Relaxed surfaces of Re2AgLiO8 (I-4)

Miller indices refer to the conventional cell with roughly a = 5.2 Å, c = 11.5 Å. A slab's termination, or an adsorbate's site, needn't be the most stable one. Unless it was free, the lattice is the bulk crystal's, which may come from another functional.

A (101) slab (3 Ag, 3 Li, 24 O and 6 Re atoms), relaxed in r2SCAN with the first 12 atoms held:
36
Lattice="5.3132 0 0 -2.6566 6.2375 0 0 0 27.7399" pbc="T T F"
Li 2.657 5.396 12.067
O 3.908 1.108 12.226
O 1.969 3.14 12.559
O -0.743 3.91 12.943
Re 2.657 1.712 13.269
O 1.405 0.523 13.469
O 1.231 5.46 14.212
Re 0 4.265 14.471
O 3.344 2.074 14.823
O 0.743 2.862 15.171
O -1.231 4.827 15.557
Ag 0 0.58 15.673
O -1.328 3.237 7.27
O 2.275 5.434 7.709
Li -0.088 1.806 7.869
O -0.42 5.983 8.218
Re 2.829 3.94 8.346
O 1.466 2.849 8.462
O 4.047 1.472 9.417
Re 2.858 0.229 9.73
O 3.52 4.19 9.924
O 0.974 5.123 10.525
O 1.525 0.818 10.683
Ag 0.112 2.853 10.892
Li 2.823 2.683 16.754
O 1.187 5.264 17.053
O 1.804 1.011 17.325
O 4.348 1.885 17.878
Re -0.112 5.836 18.049
O -1.322 4.614 18.258
O 1.082 3.296 19.256
Re -0.246 2.2 19.443
O 0.507 6.199 19.615
O 0.414 0.758 20.132
Ag 2.558 4.778 20.244
O 3.938 2.887 20.553

A (100) slab (4 Ag, 4 Li, 32 O and 8 Re atoms), relaxed in r2SCAN with the first 20 atoms held:
48
Lattice="5.3132 0 0 0 11.2869 0 0 0 24.9925" pbc="T T F"
O 1.231 9.436 10.425
O 3.908 4.653 10.481
Ag 2.657 0 11.168
Li 0 2.822 11.168
Re 2.657 5.643 11.168
Re 0 8.465 11.168
O 1.405 4.653 11.855
O 4.082 9.436 11.911
O 3.344 6.634 12.419
O 0.743 7.494 12.399
O 4.626 0.99 12.573
O 1.913 1.851 12.593
O 3.888 3.793 13.081
O 1.251 10.297 13.137
Re 0 0 13.825
Re 2.657 2.822 13.825
Ag 0 5.643 13.825
Li 2.657 8.465 13.825
O 4.062 10.297 14.512
O 1.425 3.793 14.568
O 4.88 0.962 7.249
O 2.254 1.815 7.352
O 3.85 4.062 7.738
O 1.235 10.085 7.76
Re 2.842 2.89 8.528
Re 0.124 11.213 8.468
Ag 0.051 5.507 8.717
Li 2.521 9.204 8.884
O 4.065 10.307 9.108
O 1.462 3.71 9.237
O 0.903 0.834 9.738
O 3.706 2.008 9.771
O 1.953 6.608 9.904
O 4.592 7.477 9.941
O 0.704 0.964 15.089
O 3.378 1.833 15.052
O 4.263 7.651 15.221
O 1.754 6.477 15.255
O 1.194 9.354 15.755
O 3.905 4.664 15.884
Li 0.135 3.561 16.108
Ag 2.606 11.151 16.276
Re 2.533 5.569 16.524
Re 5.128 8.534 16.465
O 1.422 4.442 17.233
O 4.12 9.706 17.254
O 0.403 7.459 17.641
O 3.09 6.606 17.744

A (103) slab (4 Ag, 4 Li, 32 O and 8 Re atoms), relaxed in r2SCAN with the first 20 atoms held:
48
Lattice="5.3132 0 0 -2.6566 9.7656 0 0 0 27.5342" pbc="T T F"
O 1.251 6.511 11.397
O 0.743 1.158 11.754
Re 0 2.724 11.834
O 1.231 3.891 12.197
O -1.251 5.39 12.191
Re 0 6.523 12.602
O -0.687 8.116 12.687
O 4.082 2.678 13.056
Li 2.657 0.556 13.37
O 1.913 8.597 13.401
Ag 2.657 4.354 14.137
O 0.687 6.074 14.133
O 1.251 2.175 14.467
O 3.4 6.587 14.824
Re 2.657 8.153 14.905
O 4.062 1.053 15.262
O -1.425 9.321 15.268
Re 0 2.186 15.673
O -0.687 3.78 15.757
O 1.425 8.108 16.127
O -0.973 7.265 6.996
O 3.802 1.262 8.126
Ag -0.104 3.056 8.084
O 0.461 5.215 8.232
Re -0.257 6.791 8.46
O 0.975 7.918 8.902
O -1.249 9.735 8.977
Re 2.635 1.101 9.404
O 1.858 2.647 9.569
O -1.497 6.681 9.711
O -0.793 3.17 10.364
Li 2.726 5.349 10.744
Ag 2.571 8.661 10.716
O 3.401 0.584 10.886
O 1.919 4.26 16.623
Ag 2.666 0.052 17.117
O 0.717 1.71 17.203
Li -0.314 6.234 17.731
O -1.438 7.831 17.928
O 3.419 2.296 18.093
Re 2.553 3.82 18.161
O 3.674 5.042 18.663
O 1.275 6.77 18.678
Li -0.237 1.697 18.845
O 1.855 9.563 18.934
Re 2.505 7.941 19.016
O 1.263 3.64 19.286
O 3.068 7.697 20.596

A (123) slab (6 Ag, 6 Li, 48 O and 12 Re atoms), relaxed in r2SCAN with the first 28 atoms held:
72
Lattice="6.7797 0 0 -2.082 11.6969 0 0 0 28.1349" pbc="T T F"
Ag 5.231 6.965 11.795
O -0.945 9.5 12.006
O 1.224 2.659 12.133
Li 1.841 5.155 12.297
O -0.503 4.723 12.642
O 3.423 1.035 12.793
Re 5.231 3.345 12.8
O 1.876 9.562 12.839
Re 1.841 1.535 13.302
O 3.647 3.887 13.264
O 3.085 6.965 13.287
O 0.842 0.122 13.433
Ag 3.149 11.421 13.804
O 5.834 2.259 14.015
O -0.858 7.116 14.142
Li -0.241 9.611 14.306
O 4.195 9.18 14.651
O 1.876 2.322 14.848
O 1.341 5.492 14.802
Re 3.149 7.801 14.809
Re -0.241 5.991 15.311
O 1.565 8.344 15.273
O 1.003 11.421 15.296
O 5.54 4.579 15.442
Ag 3.149 4.181 15.813
O 3.752 6.716 16.024
O 3.84 11.572 16.151
Li -0.241 2.371 16.315
O 0.61 5.469 7.286
O 3.419 4.759 7.941
O 5.69 3.437 8.765
Re 0.745 6.164 8.824
O 2.019 7.348 8.778
Li 4.21 7.881 9.025
Re 4.087 3.89 9.24
O -0.81 6.891 9.202
O -1.675 9.782 9.253
O 3.117 2.446 9.516
Ag 0.74 2.509 9.749
O 1.162 4.925 9.991
O 1.197 9.748 10.149
O 1.609 0.266 10.582
O 4.098 4.948 10.631
Li 3.754 0.93 10.738
Re -1.529 10.584 10.767
O 3.514 8.306 10.869
O 3.686 11.215 11.182
O 5.19 2.459 11.307
Re 1.872 8.707 11.325
O 0.924 7.259 11.503
O 4.149 1.986 16.675
Re 3.103 0.602 16.797
O -0.186 6.813 16.832
O -0.747 9.899 16.886
O 1.487 1.119 17.202
O 0.828 4.258 17.377
Re 4.467 10.489 17.371
O 3.465 9.083 17.567
Ag 1.115 8.736 17.741
O 1.59 11.224 18.017
Li 3.832 6.442 18.057
O 3.685 4.487 18.242
O 1.908 6.643 18.667
Re 0.832 5.254 18.815
O 4.604 11.259 18.904
O 5.782 2.695 19.024
O -0.758 5.763 19.234
O 3.12 1.979 19.545
Re 4.216 3.325 19.454
Ag 0.912 1.65 19.589
O 1.392 4.272 20.104
O 4.32 4.04 20.986
